Relaxed crystal structures

MgSbO2Cl (P21/m), relaxed in HSE06+D3:
{"group": "P2_1/m", "cell": {"a": 5.624, "b": 3.876, "c": 7.224, "beta": 100.5}, "sites": [["Mg", "2e", 0.1319, 0.25, 0.3973], ["Sb", "2e", 0.1991, 0.25, 0.9001], ["O", "2e", -0.0016, 0.25, 0.6432], ["O", "2e", 0.9647, 0.25, 0.1003], ["Cl", "2e", 0.5301, 0.25, 0.3237]]}

BaSbO2Cl (Cmcm), relaxed in HSE06+D3:
{"group": "Cmcm", "cell": {"a": 5.816, "b": 12.522, "c": 5.488}, "sites": [["Ba", "4c", 0, 0.3707, 0.25], ["Sb", "4c", 0, 0.0711, 0.25], ["Cl", "4c", 0, 0.7484, 0.25], ["O", "8e", 0.2163, 0, 0]]}

SbClF2 (Cm), relaxed in HSE06+D3:
{"group": "Cm", "cell": {"a": 5.024, "b": 7.111, "c": 5.441, "beta": 115.06}, "sites": [["Sb", "2a", 0, 0, 0], ["Cl", "2a", 0.2888, 0, 0.4709], ["F", "4b", 0.2249, 0.318, 1.0386]]}

SbOCl (P21/m), relaxed in HSE06+D3:
{"group": "P2_1/m", "cell": {"a": 5.692, "b": 4.104, "c": 6.057, "beta": 115.54}, "sites": [["Sb", "2e", 0.1108, 0.25, 0.2418], ["O", "2e", 0.9244, 0.25, 0.8773], ["Cl", "2e", 0.5463, 0.25, 0.2671]]}

SbOCl (C2/m), relaxed in HSE06+D3:
{"group": "C2/m", "cell": {"a": 10.452, "b": 4.077, "c": 6.272, "beta": 109.91}, "sites": [["Sb", "4i", 0.1842, 0, 0.278], ["O", "4i", 0.2642, 0, 0.6156], ["Cl", "4i", 0.3946, 0, 0.1936]]}

Sb2O2ClF (Cm), relaxed in HSE06+D3:
{"group": "Cm", "cell": {"a": 10.286, "b": 4.058, "c": 5.904, "beta": 108.35}, "sites": [["Sb", "2a", 0.181, 0, 0.27], ["Sb", "2a", 0.818, 0, 0.7316], ["O", "2a", 0.2568, 0, 0.6257], ["O", "2a", 0.7284, 0, 0.3791], ["Cl", "2a", 0.4061, 0, 0.2142], ["F", "2a", 0.6574, 0, 0.8384]]}

Cs2NaSbCl6 (Fm-3m), relaxed in r2SCAN:
{"group": "Fm-3m", "cell": {"a": 10.784}, "sites": [["Cs", "8c", 0.25, 0.25, 0.25], ["Na", "4b", 0.5, 0.5, 0.5], ["Sb", "4a", 0, 0, 0], ["Cl", "24e", 0.2457, 0, 0]]}

SbOCl (C2/m), relaxed in r2SCAN:
{"group": "C2/m", "cell": {"a": 10.897, "b": 4.131, "c": 6.411, "beta": 107.48}, "sites": [["Sb", "4i", 0.1891, 0, 0.2869], ["O", "4i", 0.2674, 0, 0.6123], ["Cl", "4i", 0.3884, 0, 0.1893]]}

Cs2NaSbCl6 (Fm-3m), relaxed in HSE06+D3:
{"group": "Fm-3m", "cell": {"a": 10.663}, "sites": [["Cs", "8c", 0.25, 0.25, 0.25], ["Na", "4b", 0.5, 0.5, 0.5], ["Sb", "4a", 0, 0, 0], ["Cl", "24e", 0.2463, 0, 0]]}
